Relaxed structures: CsNa2H3

In CsNa2H3, every Cs atom was replaced by K or Rb. Each began in the structure of CsNa2H3, and the atoms and the lattice relaxed within its symmetry.

CsNa2H3 (Immm), relaxed in LDA (VASP):
{"group": "Immm", "cell": {"a": 4.019, "b": 4.643, "c": 11.504}, "sites": [["Cs", "2a", 0, 0, 0], ["H", "2c", 0, 0, 0.5], ["H", "4j", 0, 0.5, 0.2812], ["Na", "4i", 0, 0, 0.3101]]}

CsNa2H3 (Immm), relaxed in r2SCAN+D3(BJ) (GPAW):
{"group": "Immm", "cell": {"a": 4.179, "b": 4.686, "c": 11.683}, "sites": [["Cs", "2a", 0, 0, 0], ["H", "2c", 0, 0, 0.5], ["H", "4j", 0, 0.5, 0.2749], ["Na", "4i", 0, 0, 0.3095]]}

KNa2H3 (Immm), relaxed in PBEsol (our DFT code):
{"group": "Immm", "cell": {"a": 3.656, "b": 4.689, "c": 11.876}, "sites": [["H", "2c", 0, 0, 0.5], ["H", "4j", 0, 0.5, 0.3067], ["K", "2a", 0, 0, 0], ["Na", "4i", 0, 0, 0.3128]]}

KNa2H3 (Immm), relaxed in r2SCAN+D3(BJ) (GPAW):
{"group": "Immm", "cell": {"a": 3.63, "b": 4.657, "c": 11.822}, "sites": [["H", "2c", 0, 0, 0.5], ["H", "4j", 0, 0.5, 0.3064], ["K", "2a", 0, 0, 0], ["Na", "4i", 0, 0, 0.3127]]}

KNa2H3 (Immm), relaxed in LDA (SIESTA):
{"group": "Immm", "cell": {"a": 3.561, "b": 4.599, "c": 11.66}, "sites": [["H", "2c", 0, 0, 0.5], ["H", "4j", 0, 0.5, 0.3083], ["K", "2a", 0, 0, 0], ["Na", "4i", 0, 0, 0.3129]]}

RbNa2H3 (Immm), relaxed in PBEsol (our DFT code):
{"group": "Immm", "cell": {"a": 3.822, "b": 4.738, "c": 11.921}, "sites": [["H", "2c", 0, 0, 0.5], ["H", "4j", 0, 0.5, 0.2979], ["Na", "4i", 0, 0, 0.3115], ["Rb", "2a", 0, 0, 0]]}

RbNa2H3 (Immm), relaxed in LDA (VASP):
{"group": "Immm", "cell": {"a": 3.729, "b": 4.644, "c": 11.662}, "sites": [["H", "2c", 0, 0, 0.5], ["H", "4j", 0, 0.5, 0.2987], ["Na", "4i", 0, 0, 0.3114], ["Rb", "2a", 0, 0, 0]]}

RbNa2H3 (Immm), relaxed in r2SCAN+D3(BJ) (GPAW):
{"group": "Immm", "cell": {"a": 3.825, "b": 4.713, "c": 11.853}, "sites": [["H", "2c", 0, 0, 0.5], ["H", "4j", 0, 0.5, 0.2963], ["Na", "4i", 0, 0, 0.3112], ["Rb", "2a", 0, 0, 0]]}

RbNa2H3 (Immm), held on the lattice of CsNa2H3, relaxed in r2SCAN (our DFT code):
{"group": "Immm", "cell": {"a": 4.21, "b": 4.727, "c": 11.801}, "sites": [["H", "2c", 0, 0, 0.5], ["H", "4j", 0, 0.5, 0.2836], ["Na", "4i", 0, 0, 0.3097], ["Rb", "2a", 0, 0, 0]]}

RbNa2H3 (Immm), held on the lattice of CsNa2H3, relaxed in PBEsol (our DFT code):
{"group": "Immm", "cell": {"a": 4.085, "b": 4.747, "c": 11.813}, "sites": [["H", "2c", 0, 0, 0.5], ["H", "4j", 0, 0.5, 0.2904], ["Na", "4i", 0, 0, 0.3105], ["Rb", "2a", 0, 0, 0]]}

RbNa2H3 (Immm), held on the lattice of CsNa2H3, relaxed in r2SCAN+D3(BJ) (GPAW):
{"group": "Immm", "cell": {"a": 4.175, "b": 4.689, "c": 11.687}, "sites": [["H", "2c", 0, 0, 0.5], ["H", "4j", 0, 0.5, 0.2844], ["Na", "4i", 0, 0, 0.3096], ["Rb", "2a", 0, 0, 0]]}

RbNa2H3 (Immm), held on the lattice of CsNa2H3, relaxed in LDA (SIESTA):
{"group": "Immm", "cell": {"a": 4.05, "b": 4.635, "c": 11.482}, "sites": [["H", "2c", 0, 0, 0.5], ["H", "4j", 0, 0.5, 0.2894], ["Na", "4i", 0, 0, 0.3101], ["Rb", "2a", 0, 0, 0]]}
